Relaxed crystal structures

Mn6PtGa (P4/mmm), relaxed in r2SCAN:
{"group": "P4/mmm", "cell": {"a": 3.797, "c": 7.99}, "sites": [["Pt", "1a", 0, 0, 0], ["Mn", "1c", 0.5, 0.5, 0], ["Mn", "1d", 0.5, 0.5, 0.5], ["Mn", "4i", 0, 0.5, 0.2471], ["Ga", "1b", 0, 0, 0.5]]}

Mn6RhGa (P4/mmm), relaxed in r2SCAN:
{"group": "P4/mmm", "cell": {"a": 3.821, "c": 7.817}, "sites": [["Rh", "1a", 0, 0, 0], ["Mn", "1c", 0.5, 0.5, 0], ["Mn", "1d", 0.5, 0.5, 0.5], ["Mn", "4i", 0, 0.5, 0.2432], ["Ga", "1b", 0, 0, 0.5]]}

Mn6PtGa (P-6m2), relaxed in r2SCAN:
{"group": "P-6m2", "cell": {"a": 5.528, "c": 4.447}, "sites": [["Pt", "1c", "1/3", "2/3", 0], ["Ga", "1f", "2/3", "1/3", 0.5], ["Mn", "3j", 0.8323, 0.1677, 0], ["Mn", "3k", 0.1691, 0.8309, 0.5]]}

Mn6IrGa (P-6m2), relaxed in r2SCAN:
{"group": "P-6m2", "cell": {"a": 5.465, "c": 4.417}, "sites": [["Ir", "1c", "1/3", "2/3", 0], ["Ga", "1f", "2/3", "1/3", 0.5], ["Mn", "3j", 0.8322, 0.1678, 0], ["Mn", "3k", 0.1702, 0.8298, 0.5]]}

Mn6GaSn (P-6m2), relaxed in r2SCAN:
{"group": "P-6m2", "cell": {"a": 5.667, "c": 4.497}, "sites": [["Sn", "1c", "1/3", "2/3", 0], ["Ga", "1f", "2/3", "1/3", 0.5], ["Mn", "3j", 0.8325, 0.1675, 0], ["Mn", "3k", 0.1594, 0.8406, 0.5]]}

Mn6RhGa (P4/mmm), relaxed in r2SCAN:
{"group": "P4/mmm", "cell": {"a": 3.915, "c": 7.487}, "sites": [["Rh", "1a", 0, 0, 0], ["Mn", "1c", 0.5, 0.5, 0], ["Ga", "1d", 0.5, 0.5, 0.5], ["Mn", "4i", 0, 0.5, 0.2467], ["Mn", "1b", 0, 0, 0.5]]}

Mn6PtGa (P4/mmm), relaxed in r2SCAN:
{"group": "P4/mmm", "cell": {"a": 3.884, "c": 7.711}, "sites": [["Pt", "1a", 0, 0, 0], ["Mn", "1c", 0.5, 0.5, 0], ["Ga", "1d", 0.5, 0.5, 0.5], ["Mn", "4i", 0, 0.5, 0.2496], ["Mn", "1b", 0, 0, 0.5]]}
